Relaxed crystal structures

ScNiIrSi3 (I4/mmm), relaxed in r2SCAN:
{"group": "I4/mmm", "cell": {"a": 3.926, "c": 23.344}, "sites": [["Sc", "4e", 0, 0, 0.1464], ["Ni", "4e", 0, 0, 0.4027], ["Ir", "4d", 0, 0.5, 0.25], ["Si", "4e", 0, 0, 0.3077], ["Si", "8g", 0, 0.5, 0.0507]]}

ScNiIrSi3 (I4/mmm), relaxed in r2SCAN:
{"group": "I4/mmm", "cell": {"a": 3.963, "c": 23.584}, "sites": [["Sc", "4e", 0, 0, 0.1557], ["Ir", "4e", 0, 0, 0.3987], ["Ni", "4d", 0, 0.5, 0.25], ["Si", "4e", 0, 0, 0.2997], ["Si", "8g", 0, 0.5, 0.0494]]}

TmNi6Si4 (P-6m2), relaxed in r2SCAN:
{"group": "P-6m2", "cell": {"a": 6.543, "c": 3.648}, "sites": [["Tm", "1a", 0, 0, 0], ["Ni", "3j", 0.535, 0.465, 0], ["Ni", "3k", 0.2038, 0.7962, 0.5], ["Si", "1c", "1/3", "2/3", 0], ["Si", "3k", 0.8043, 0.1957, 0.5]]}

ScCoNiSi3 (I4/mmm), relaxed in r2SCAN:
{"group": "I4/mmm", "cell": {"a": 3.79, "c": 23.272}, "sites": [["Sc", "4e", 0, 0, 0.1508], ["Ni", "4e", 0, 0, 0.3994], ["Co", "4d", 0, 0.5, 0.25], ["Si", "4e", 0, 0, 0.3028], ["Si", "8g", 0, 0.5, 0.0509]]}

ScNi2Si3 (I4/mmm), relaxed in PBEsol:
{"group": "I4/mmm", "cell": {"a": 3.76, "c": 23.54}, "sites": [["Sc", "4e", 0, 0, 0.1499], ["Ni", "4e", 0, 0, 0.3999], ["Ni", "4d", 0, 0.5, 0.25], ["Si", "4e", 0, 0, 0.3056], ["Si", "8g", 0, 0.5, 0.0502]]}
